Relaxed point defects in Bi4SiSe7 (P-3m1)

Each is one defect in a periodic cell, named by the atoms that it adds and removes. Nearby atoms may have rearranged, and its site needn't be the most stable one. Unless it was free, the lattice is the bulk crystal's, which may come from another functional.

Se in place of one Bi atom (Bi27Se50Si7, charge +2, atomic moments summing to 0.7 μB), loosely relaxed in r2SCAN+rVV10:
84
Lattice="8.1851 7.0885 0 10.2313 -3.5442 0 2.0463 3.5442 -22.7984" pbc="T T T"
Si 8.13 7.315 -22.774
Si 16.752 7.107 -22.67
Si 12.567 6.94 -22.64
Si 10.099 10.494 -22.601
Se 7.649 4.382 -21.583
Se 10.35 1.045 -21.31
Se 12.367 4.828 -21.337
Se 3.986 4.859 -21.294
Se 10.17 8.347 -21.305
Se 16.487 4.793 -21.214
Se 14.286 8.058 -21.145
Bi 4.09 2.331 -19.418
Bi 6.106 5.824 -19.359
Bi 14.298 5.911 -19.338
Bi 18.401 5.91 -19.286
Bi 8.201 2.325 -19.178
Bi 10.111 5.84 -19.201
Se 12.472 2.181 -18.628
Se 6.102 3.462 -17.756
Se 12.105 7.051 -17.789
Se 8.1 7.064 -17.713
Se 16.34 7.082 -17.681
Se 12.388 0.05 -17.574
Se 14.27 3.292 -17.597
Se 9.954 3.673 -17.506
Se 6.112 1.136 -14.931
Se 10.22 1.153 -14.923
Se 4.093 4.676 -14.871
Se 8.142 4.693 -14.915
Se 12.252 4.678 -14.925
Se 16.335 4.662 -14.939
Se 10.204 8.243 -14.94
Bi 14.285 5.861 -13.356
Bi 18.38 5.871 -13.355
Bi 4.058 2.309 -13.322
Bi 8.145 2.316 -13.34
Bi 12.243 2.322 -13.322
Bi 6.104 5.867 -13.305
Bi 10.193 5.867 -13.346
Se 12.234 -0.05 -11.41
Se 8.147 -0.042 -11.412
Se 6.099 3.496 -11.401
Se 10.19 3.506 -11.413
Se 14.287 3.508 -11.39
Se 12.246 7.036 -11.402
Se 8.163 7.06 -11.397
Bi 2.012 1.128 -9.458
Bi 6.102 1.134 -9.46
Bi 10.188 1.128 -9.464
Bi 14.284 1.134 -9.451
Bi 8.15 4.685 -9.465
Bi 12.235 4.676 -9.466
Bi 16.331 4.681 -9.459
Se 10.187 -1.226 -7.872
Se 4.06 2.322 -7.863
Se 8.141 2.326 -7.878
Se 12.217 2.321 -7.876
Se 6.089 5.866 -7.878
Se 10.181 5.862 -7.884
Se 14.267 5.861 -7.876
Se 8.239 0.028 -5.153
Se 14.38 3.618 -5.168
Se 4.16 0.05 -5.111
Se 12.374 0.04 -5.138
Se 10.352 3.653 -5.086
Se 8.346 7.074 -5.129
Se 6.34 3.636 -5.036
Bi 2.143 1.243 -3.557
Bi 14.343 1.306 -3.619
Bi 8.319 4.786 -3.556
Bi 16.444 4.82 -3.613
Bi 6.264 1.199 -3.459
Bi 10.288 1.263 -3.518
Bi 12.397 4.865 -3.513
Se 6.431 -1.209 -1.592
Se 10.23 -0.994 -1.522
Se 8.21 2.258 -1.546
Se 12.259 2.346 -1.525
Se 4.105 2.518 -1.518
Se 16.352 2.3 -1.404
Se 10.84 6.215 -1.226
Si 8.212 0.056 -0.368
Si 11.985 0.271 -0.098
Si 3.64 0.798 -0.003

Se in place of one Bi atom (Bi27Se50Si7, charge -2, atomic moments summing to 0.6 μB), relaxed in r2SCAN+rVV10:
84
Lattice="8.1851 7.0885 0 10.2313 -3.5442 0 2.0463 3.5442 -22.7984" pbc="T T T"
Si 8.525 6.793 -22.766
Si 5.61 3.39 -22.657
Si 12.393 6.903 -22.684
Se 12.434 4.861 -21.462
Se 10.196 1.26 -21.376
Se 8.446 4.685 -21.439
Se 16.387 4.707 -21.411
Se 10.269 8.106 -21.409
Se 14.127 8.29 -21.423
Se 4.001 4.527 -21.346
Bi 6.238 5.9 -19.49
Bi 8.02 2.242 -19.392
Bi 14.417 5.777 -19.414
Bi 18.543 5.875 -19.27
Bi 3.961 2.315 -19.208
Bi 10.582 5.511 -19.175
Se 11.746 3.177 -18.209
Se 14.528 3.493 -17.953
Se 8.208 7.046 -17.896
Se 6.01 3.527 -17.804
Se 16.39 7.077 -17.808
Se 12.223 -0.139 -17.676
Se 12.408 7.012 -17.695
Se 9.445 3.538 -17.434
Se 6.151 1.238 -14.939
Se 10.226 1.22 -14.926
Se 14.311 1.241 -14.945
Se 12.248 4.765 -14.922
Se 16.366 4.773 -14.942
Se 10.227 8.28 -14.945
Se 8.132 4.818 -14.839
Bi 4.063 2.411 -13.379
Bi 12.248 2.407 -13.356
Bi 18.397 5.947 -13.361
Bi 14.298 5.959 -13.368
Bi 8.158 2.414 -13.323
Bi 6.085 5.979 -13.311
Bi 10.218 5.98 -13.302
Se 8.16 0.027 -11.401
Se 12.262 0.026 -11.402
Se 6.102 3.584 -11.395
Se 10.205 3.578 -11.375
Se 14.272 3.606 -11.363
Se 8.146 7.132 -11.365
Se 12.264 7.138 -11.391
Bi 10.211 1.213 -9.454
Bi 2.017 1.218 -9.432
Bi 6.117 1.216 -9.434
Bi 14.287 1.218 -9.441
Bi 8.153 4.763 -9.434
Bi 12.242 4.773 -9.431
Bi 16.329 4.767 -9.424
Se 4.059 2.395 -7.851
Se 8.161 2.385 -7.856
Se 12.224 2.398 -7.856
Se 10.194 -1.148 -7.847
Se 16.312 2.394 -7.848
Se 10.174 5.944 -7.842
Se 14.274 5.953 -7.837
Se 4.163 -0.064 -5.072
Se 8.239 0.017 -5.099
Se 12.366 0.013 -5.115
Se 6.204 3.491 -5.141
Se 14.298 3.526 -5.099
Se 8.223 7.05 -5.129
Se 10.315 3.555 -5.038
Bi 8.174 4.679 -3.584
Bi 14.355 1.142 -3.452
Bi 6.202 1.169 -3.468
Bi 12.362 4.708 -3.542
Bi 16.47 4.726 -3.505
Bi 10.312 1.069 -3.436
Bi 2.073 1.211 -3.45
Se 10.249 -1.249 -1.63
Se 12.355 2.21 -1.557
Se 4.072 2.349 -1.595
Se 8.225 2.308 -1.591
Se 6.307 -1.2 -1.508
Se 16.441 2.438 -1.543
Se 10.167 6.02 -1.508
Si 8.079 -0.149 -0.051
Si 12.59 0.2 -0.101
Si 14.75 3.722 -0.078
Si 8.268 6.88 -0.042

Se in place of one Si atom (Bi28Se50Si6, charge +4), loosely relaxed in r2SCAN+rVV10:
84
Lattice="8.1851 7.0885 0 10.2313 -3.5442 0 2.0463 3.5442 -22.7984" pbc="T T T"
Si 7.658 6.791 -22.674
Si 14.17 3.039 -22.443
Se 19.558 6.641 -22.172
Se 15.956 4.366 -21.573
Se 10.742 7.815 -21.615
Se 10.06 1.407 -21.419
Se 12.457 4.425 -21.4
Se 14.207 8.304 -21.404
Se 8.001 4.696 -21.267
Se 4.061 4.647 -21.217
Bi 10.082 5.772 -19.293
Bi 18.279 5.85 -19.27
Bi 12.136 9.201 -19.337
Bi 12.181 2.241 -19.247
Bi 6.003 5.751 -19.241
Bi 14.247 5.808 -19.158
Bi 8.013 2.298 -19.134
Se 12.079 -0.182 -17.735
Se 5.969 3.429 -17.658
Se 10.098 3.463 -17.678
Se 12.188 6.976 -17.685
Se 8.173 7.053 -17.735
Se 14.164 3.482 -17.645
Se 16.263 6.97 -17.606
Se 6.214 1.211 -14.889
Se 10.305 1.214 -14.905
Se 14.38 1.212 -14.906
Se 8.252 4.759 -14.9
Se 12.341 4.769 -14.898
Se 16.443 4.752 -14.906
Se 10.317 8.302 -14.891
Bi 4.153 2.402 -13.308
Bi 8.252 2.403 -13.306
Bi 12.333 2.402 -13.313
Bi 6.2 5.944 -13.316
Bi 10.288 5.945 -13.305
Bi 14.385 5.942 -13.311
Bi 18.485 5.944 -13.313
Se 8.253 0.034 -11.366
Se 12.329 0.043 -11.37
Se 6.205 3.585 -11.362
Se 10.288 3.581 -11.357
Se 14.382 3.584 -11.364
Se 8.228 7.123 -11.369
Se 12.331 7.121 -11.37
Bi 6.196 1.221 -9.452
Bi 2.098 1.225 -9.44
Bi 10.284 1.228 -9.417
Bi 14.378 1.226 -9.438
Bi 8.24 4.768 -9.429
Bi 12.33 4.772 -9.425
Bi 16.421 4.763 -9.426
Se 4.138 2.402 -7.867
Se 10.269 -1.137 -7.824
Se 8.21 2.402 -7.84
Se 12.325 2.416 -7.82
Se 6.179 5.941 -7.835
Se 14.365 5.949 -7.839
Se 10.28 5.966 -7.825
Se 12.356 0.05 -5.313
Se 4.247 0.127 -5.163
Se 10.157 3.642 -5.175
Se 8.192 0.07 -5.101
Se 6.183 3.586 -5.096
Se 14.451 3.586 -5.143
Se 8.228 7.143 -5.147
Bi 2.095 1.297 -3.78
Bi 14.307 1.175 -3.656
Bi 6.188 1.262 -3.553
Bi 10.234 1.328 -3.609
Bi 12.288 4.818 -3.584
Bi 16.372 4.727 -3.549
Bi 8.251 4.782 -3.493
Se 10.351 5.915 -1.562
Se 6.024 -1.23 -1.548
Se 8.649 2.517 -1.492
Se 10.568 -0.951 -1.354
Se 3.937 2.324 -1.385
Se 15.996 2.47 -1.431
Se 12.25 2.651 -1.443
Si 14.155 3.772 -0.285
Si 10.447 3.918 -0.347
Si 8.631 0.078 -0.129
Si 4.148 -0.131 0.001

Se in place of one Si atom (Bi28Se50Si6, charge -2), loosely relaxed in r2SCAN+rVV10:
84
Lattice="8.1851 7.0885 0 10.2313 -3.5442 0 2.0463 3.5442 -22.7984" pbc="T T T"
Si 14.138 3.388 -22.76
Si 12.435 7.362 -22.747
Se 11.476 0.149 -21.63
Se 9.725 1.716 -21.409
Se 12.309 4.563 -21.354
Se 8.272 4.783 -21.38
Se 4.342 4.833 -21.337
Se 16.382 4.798 -21.302
Se 14.249 8.25 -21.336
Se 10.394 7.962 -21.226
Bi 14.338 5.864 -19.475
Bi 12.233 2.202 -19.436
Bi 18.514 5.794 -19.387
Bi 6.153 5.916 -19.386
Bi 4.059 2.296 -19.328
Bi 10.267 5.821 -19.26
Bi 8.114 2.375 -19.015
Se 14.257 3.474 -17.872
Se 12.286 -0.064 -17.699
Se 6.009 3.611 -17.654
Se 8.299 7 -17.691
Se 16.319 7.008 -17.74
Se 12.311 7.092 -17.747
Se 10.253 3.385 -17.614
Se 6.173 1.191 -14.939
Se 10.253 1.161 -14.926
Se 14.343 1.19 -14.927
Se 8.217 4.716 -14.934
Se 12.306 4.723 -14.941
Se 16.408 4.714 -14.945
Se 10.267 8.267 -14.936
Bi 14.34 5.906 -13.366
Bi 4.107 2.362 -13.347
Bi 8.199 2.36 -13.337
Bi 12.288 2.359 -13.343
Bi 6.152 5.904 -13.349
Bi 10.247 5.907 -13.35
Bi 18.437 5.901 -13.348
Se 8.196 -0.004 -11.392
Se 12.285 0.001 -11.398
Se 6.145 3.546 -11.387
Se 10.24 3.547 -11.384
Se 14.321 3.546 -11.404
Se 8.198 7.077 -11.39
Se 12.292 7.088 -11.403
Bi 2.048 1.172 -9.44
Bi 6.145 1.182 -9.434
Bi 10.229 1.177 -9.436
Bi 14.327 1.186 -9.431
Bi 8.185 4.724 -9.433
Bi 12.277 4.725 -9.429
Bi 16.373 4.722 -9.446
Se 10.215 -1.192 -7.862
Se 4.079 2.367 -7.853
Se 6.127 5.912 -7.853
Se 14.315 5.908 -7.852
Se 8.174 2.359 -7.848
Se 12.259 2.365 -7.844
Se 10.216 5.911 -7.844
Se 4.076 0.007 -5.101
Se 8.246 0.011 -5.091
Se 12.224 -0.031 -5.116
Se 6.204 3.62 -5.109
Se 10.247 3.561 -5.052
Se 14.368 3.589 -5.073
Se 8.205 7.142 -5.067
Bi 10.25 1.115 -3.504
Bi 2.039 1.209 -3.521
Bi 6.16 1.168 -3.525
Bi 14.394 1.241 -3.525
Bi 8.195 4.749 -3.487
Bi 16.336 4.707 -3.414
Bi 12.25 4.767 -3.424
Se 6.135 -1.093 -1.616
Se 8.115 2.448 -1.591
Se 16.225 2.351 -1.62
Se 10.275 -1.131 -1.484
Se 4.181 2.296 -1.527
Se 12.349 2.398 -1.538
Se 10.304 5.921 -1.432
Si 14.227 3.275 -0.185
Si 8.238 0.09 -0.074
Si 4.103 0.159 -0.139
Si 6.293 3.287 -0.092

Se in place of one Si atom (Bi28Se50Si6, charge -4), loosely relaxed in r2SCAN+rVV10:
84
Lattice="8.1851 7.0885 0 10.2313 -3.5442 0 2.0463 3.5442 -22.7984" pbc="T T T"
Si 16.306 6.704 -22.768
Si 12.61 7.247 -22.781
Si 13.987 3.836 -22.733
Si 6.154 3.886 -22.644
Se 10.24 1.283 -21.217
Se 4.17 4.711 -21.241
Se 8.096 4.725 -21.245
Se 12.319 4.803 -21.18
Se 16.297 4.783 -21.18
Se 14.278 8.188 -21.211
Se 10.117 8.269 -21.201
Bi 4.046 2.382 -19.427
Bi 12.227 2.377 -19.352
Bi 18.397 5.956 -19.377
Bi 8.253 2.345 -19.319
Bi 6.028 5.862 -19.254
Bi 10.146 6.075 -19.337
Bi 14.301 5.942 -19.231
Se 12.261 0.02 -17.753
Se 6.059 3.526 -17.724
Se 10.192 3.543 -17.736
Se 14.288 3.534 -17.655
Se 12.172 7.112 -17.705
Se 8.133 7.159 -17.705
Se 16.354 7.145 -17.646
Se 6.152 1.174 -14.965
Se 10.254 1.169 -14.977
Se 4.122 4.711 -14.972
Se 8.21 4.719 -14.97
Se 12.305 4.729 -14.965
Se 16.389 4.722 -14.958
Se 10.246 8.271 -14.962
Bi 4.099 2.356 -13.369
Bi 8.195 2.355 -13.378
Bi 12.287 2.35 -13.375
Bi 6.14 5.893 -13.378
Bi 10.242 5.901 -13.374
Bi 14.329 5.901 -13.363
Bi 18.424 5.911 -13.37
Se 8.181 -0.006 -11.38
Se 12.282 0.008 -11.41
Se 6.152 3.519 -11.403
Se 10.249 3.522 -11.424
Se 14.315 3.53 -11.419
Se 8.187 7.08 -11.402
Se 12.276 7.085 -11.387
Bi 8.188 4.715 -9.46
Bi 16.363 4.701 -9.451
Bi 2.033 1.173 -9.445
Bi 6.136 1.17 -9.405
Bi 10.229 1.17 -9.423
Bi 14.325 1.166 -9.44
Bi 12.274 4.711 -9.437
Se 10.179 -1.207 -7.851
Se 6.154 5.876 -7.857
Se 10.216 5.919 -7.861
Se 12.278 2.345 -7.836
Se 4.061 2.366 -7.834
Se 8.177 2.354 -7.835
Se 14.301 5.879 -7.835
Se 10.306 3.753 -5.286
Se 14.697 3.376 -5.221
Se 12.003 -0.167 -5.149
Se 8.15 -0.101 -4.967
Se 4.08 0.127 -5.042
Se 6.323 3.504 -4.979
Se 8.282 7.053 -4.945
Bi 14.328 1.04 -3.857
Bi 12.458 4.736 -3.919
Bi 10.169 1.287 -3.746
Bi 6.165 1.153 -3.363
Bi 1.869 1.122 -3.087
Bi 16.537 4.526 -3.085
Bi 8.43 4.891 -3.109
Se 10.915 5.595 -1.697
Se 15.773 1.977 -1.571
Se 10.156 -0.521 -1.518
Se 6.329 -1.172 -1.391
Se 4.132 2.26 -1.363
Se 8.018 2.434 -1.376
Se 12.268 2.374 -1.326
Se 8.219 7.016 -1.213
Si 8.03 -0.067 -0.046
Si 6.18 3.473 -0.047

Se in place of one Si atom (Bi28Se50Si6, charge +3, atomic moments summing to 0.6 μB), loosely relaxed in r2SCAN+rVV10:
84
Lattice="8.1851 7.0885 0 10.2313 -3.5442 0 2.0463 3.5442 -22.7984" pbc="T T T"
Si 6.335 3.971 -22.696
Si 7.834 7.153 -22.694
Si 14.247 3.26 -22.518
Se 11.085 7.52 -21.645
Se 9.57 9.886 -21.635
Se 9.885 0.971 -21.463
Se 12.415 4.365 -21.367
Se 14.595 8.5 -21.383
Se 16.211 4.582 -21.293
Se 4.271 4.769 -21.311
Se 8.136 4.865 -21.25
Bi 6.158 5.869 -19.301
Bi 12.286 2.227 -19.241
Bi 3.97 2.283 -19.201
Bi 18.355 5.834 -19.189
Bi 14.258 5.905 -19.242
Bi 10.246 5.785 -19.122
Bi 8.145 2.35 -19.003
Se 14.185 3.523 -17.734
Se 12.226 -0.126 -17.58
Se 10.266 3.444 -17.563
Se 6.019 3.483 -17.648
Se 8.258 6.995 -17.641
Se 16.175 7.035 -17.57
Se 12.246 7.068 -17.613
Se 10.21 1.141 -14.951
Se 16.361 4.689 -14.963
Se 6.116 1.168 -14.914
Se 14.313 1.157 -14.948
Se 8.182 4.689 -14.945
Se 12.269 4.707 -14.939
Se 10.233 8.232 -14.919
Bi 8.162 2.339 -13.351
Bi 12.255 2.338 -13.365
Bi 6.115 5.884 -13.372
Bi 14.306 5.885 -13.357
Bi 18.397 5.877 -13.362
Bi 4.064 2.349 -13.339
Bi 10.211 5.879 -13.344
Se 8.168 -0.029 -11.424
Se 12.235 -0.014 -11.422
Se 6.112 3.528 -11.419
Se 10.209 3.507 -11.414
Se 14.288 3.509 -11.442
Se 8.157 7.061 -11.43
Se 12.254 7.062 -11.427
Bi 2.014 1.161 -9.497
Bi 6.115 1.163 -9.495
Bi 10.195 1.153 -9.467
Bi 14.288 1.165 -9.481
Bi 8.159 4.703 -9.488
Bi 12.242 4.713 -9.484
Bi 16.334 4.695 -9.496
Se 10.169 -1.233 -7.908
Se 4.057 2.339 -7.914
Se 8.13 2.347 -7.898
Se 12.225 2.361 -7.879
Se 6.1 5.879 -7.903
Se 10.19 5.895 -7.91
Se 14.287 5.891 -7.908
Se 12.236 -0.004 -5.358
Se 4.144 0.055 -5.185
Se 14.418 3.647 -5.203
Se 8.231 0.07 -5.141
Se 10.084 3.664 -5.061
Se 6.179 3.683 -5.035
Se 8.258 7.05 -5.033
Bi 2.095 1.339 -3.762
Bi 14.26 1.291 -3.726
Bi 10.199 1.218 -3.604
Bi 12.284 4.876 -3.6
Bi 6.229 1.342 -3.539
Bi 16.376 4.764 -3.529
Bi 8.285 4.784 -3.314
Se 6.143 -1.178 -1.599
Se 8.275 2.178 -1.626
Se 15.841 2.51 -1.533
Se 10.394 6.006 -1.528
Se 10.416 -1.045 -1.442
Se 4.146 2.506 -1.422
Se 12.305 2.753 -1.085
Si 14.347 3.931 -0.353
Si 8.608 0.108 -0.243
Si 10.901 4.334 -0.047

Se in place of one Si atom (Bi28Se50Si6, charge -1, atomic moments summing to 0.6 μB), loosely relaxed in r2SCAN+rVV10:
84
Lattice="8.1851 7.0885 0 10.2313 -3.5442 0 2.0463 3.5442 -22.7984" pbc="T T T"
Si 14.136 3.449 -22.663
Si 12.438 7.436 -22.715
Se 11.517 0.055 -21.573
Se 9.756 1.622 -21.534
Se 12.317 4.547 -21.326
Se 8.203 4.799 -21.321
Se 16.354 4.806 -21.312
Se 4.331 4.871 -21.329
Se 10.423 7.963 -21.303
Se 14.245 8.265 -21.308
Bi 14.31 5.886 -19.464
Bi 12.254 2.243 -19.373
Bi 6.149 5.91 -19.361
Bi 4.042 2.318 -19.335
Bi 10.255 5.844 -19.265
Bi 18.479 5.837 -19.246
Bi 8.135 2.39 -19.099
Se 14.236 3.494 -17.828
Se 6.036 3.589 -17.689
Se 8.292 7.012 -17.666
Se 16.316 7.048 -17.728
Se 12.293 7.113 -17.749
Se 12.274 -0.056 -17.644
Se 10.247 3.433 -17.643
Se 16.4 4.716 -14.956
Se 6.167 1.192 -14.945
Se 10.25 1.168 -14.932
Se 14.346 1.189 -14.934
Se 8.211 4.716 -14.935
Se 12.301 4.727 -14.949
Se 10.265 8.267 -14.929
Bi 12.286 2.363 -13.355
Bi 6.148 5.907 -13.36
Bi 10.246 5.905 -13.355
Bi 14.337 5.907 -13.376
Bi 18.431 5.905 -13.354
Bi 4.106 2.363 -13.35
Bi 8.195 2.359 -13.346
Se 8.185 -0.007 -11.408
Se 12.282 0.001 -11.416
Se 6.143 3.547 -11.401
Se 10.237 3.541 -11.401
Se 14.322 3.546 -11.42
Se 8.192 7.082 -11.403
Se 12.292 7.086 -11.414
Bi 2.045 1.174 -9.461
Bi 10.224 1.174 -9.458
Bi 14.324 1.185 -9.451
Bi 8.183 4.722 -9.459
Bi 12.274 4.725 -9.452
Bi 16.368 4.722 -9.466
Bi 6.142 1.182 -9.45
Se 10.211 -1.197 -7.882
Se 4.079 2.369 -7.869
Se 8.177 2.361 -7.868
Se 12.254 2.361 -7.866
Se 6.123 5.909 -7.874
Se 10.212 5.908 -7.873
Se 14.308 5.908 -7.869
Se 12.233 -0.052 -5.1
Se 4.038 -0.001 -5.083
Se 8.239 0.003 -5.099
Se 6.258 3.635 -5.093
Se 14.35 3.586 -5.076
Se 8.209 7.089 -5.051
Se 10.287 3.582 -5.01
Bi 10.246 1.115 -3.509
Bi 2.052 1.185 -3.549
Bi 6.156 1.182 -3.531
Bi 14.402 1.245 -3.527
Bi 16.333 4.713 -3.451
Bi 8.218 4.734 -3.445
Bi 12.263 4.752 -3.384
Se 6.227 -1.035 -1.581
Se 8.107 2.35 -1.564
Se 16.214 2.347 -1.579
Se 12.376 2.367 -1.557
Se 4.192 2.309 -1.523
Se 10.172 -1.099 -1.443
Se 10.331 5.91 -1.401
Si 8.269 -0.03 -0.24
Si 14.257 3.148 -0.178
Si 4.137 0.256 -0.085
Si 6.288 3.266 -0.076
